Relaxed structures: Fm-3m ScS(100) on Fm-3m CoSi2(110)

3 cells of ScS(100) on 2 of CoSi2(110), with [011] along [1-10]; the film is strained by +2.0% and −3.9% in the plane and +0.5% along its normal. The learned potential PET-MAD placed the film on the substrate, for up to three pairs of terminations. DFT then relaxed up to 6 Å on each side of the interface, with the rest of the substrate held and the rest of the film rigid, and the same atoms of each slab alone.

The interface (14 Co, 15 S, 15 Sc and 28 Si atoms), relaxed in r2SCAN+rVV10:
72
Lattice="3.7533 0 0 0 10.6159 0 0 0 38.4" pbc="T T F"
Co 3.749 0.003 6.863
Si 1.874 1.279 6.932
Si 1.873 4.032 6.927
Co 3.749 5.311 6.863
Si 1.874 6.587 6.932
Si 1.873 9.34 6.927
Si 0 1.322 8.706
Co 1.876 2.656 8.733
Si 0 3.993 8.707
Si 0 6.63 8.706
Co 1.876 7.964 8.733
Si 0 9.3 8.707
Co 3.751 0.001 10.574
Si 1.876 1.327 10.607
Si 1.876 3.986 10.608
Co 3.751 5.309 10.574
Si 1.876 6.635 10.607
Si 1.876 9.294 10.608
Si 0 1.327 12.457
Co 1.877 2.654 12.457
Si 0 3.981 12.457
Si 0 6.635 12.457
Co 1.877 7.962 12.457
Si 0 9.289 12.457
Co 0 0.059 14.332
Co 0 5.248 14.332
Si 1.876 6.551 14.275
Si 1.877 9.372 14.276
Si 1.876 1.372 14.381
Si 1.876 3.936 14.382
Si 3.753 6.64 16.138
Co 1.876 7.961 16.051
Si 3.753 9.283 16.137
Si 3.753 1.293 16.258
Si 3.753 4.013 16.257
Co 1.876 2.653 16.372
Si 1.876 1.139 18.036
Si 1.876 4.166 18.037
Si 1.876 6.72 17.977
Si 1.876 9.201 17.977
Co 3.752 5.426 18.149
Co 3.752 10.495 18.148
Sc 3.752 7.958 19.954
Sc 3.751 0.72 20.552
Sc 3.751 4.579 20.553
S 1.874 2.65 20.95
S 1.874 6.296 21.122
S 1.874 9.619 21.122
S 3.75 0.881 23.549
S 3.75 4.417 23.549
Sc 1.873 2.649 23.589
Sc 1.873 6.186 23.639
Sc 1.873 9.728 23.639
S 3.75 7.957 23.663
Sc 3.75 0.88 26.238
S 1.873 2.649 26.238
Sc 3.75 4.418 26.238
S 1.873 6.188 26.238
Sc 3.75 7.957 26.238
S 1.873 9.726 26.238
S 3.75 0.875 28.785
S 3.75 4.414 28.785
S 3.75 7.953 28.785
Sc 1.875 2.645 28.873
Sc 1.875 6.184 28.873
Sc 1.875 9.722 28.873
Sc 3.751 0.874 31.25
Sc 3.751 4.413 31.25
Sc 3.751 7.951 31.25
S 1.874 2.644 31.567
S 1.874 6.182 31.567
S 1.874 9.721 31.567

The strained slab of Fm-3m ScS(100) alone (15 S and 15 Sc atoms), relaxed in r2SCAN+rVV10:
30
Lattice="3.7533 0 0 0 10.6159 0 0 0 24" pbc="T T F"
S 1.871 2.645 6.634
S 1.871 6.184 6.634
S 1.871 9.722 6.635
Sc 3.747 0.875 6.995
Sc 3.747 4.414 6.995
Sc 3.747 7.953 6.995
Sc 1.871 2.646 9.338
Sc 1.871 6.184 9.339
Sc 1.871 9.723 9.339
S 3.748 0.876 9.46
S 3.748 4.415 9.46
S 3.748 7.953 9.46
Sc 3.748 0.879 12.005
S 1.871 2.648 12.005
Sc 3.748 4.418 12.005
S 1.871 6.187 12.005
Sc 3.748 7.956 12.005
S 1.871 9.725 12.005
S 3.748 0.875 14.551
Sc 1.873 2.644 14.64
S 3.748 4.413 14.551
Sc 1.873 6.183 14.64
S 3.748 7.952 14.551
Sc 1.873 9.722 14.64
Sc 3.749 0.873 17.017
Sc 3.749 4.412 17.017
Sc 3.749 7.95 17.017
S 1.872 2.643 17.333
S 1.872 6.182 17.333
S 1.872 9.72 17.333
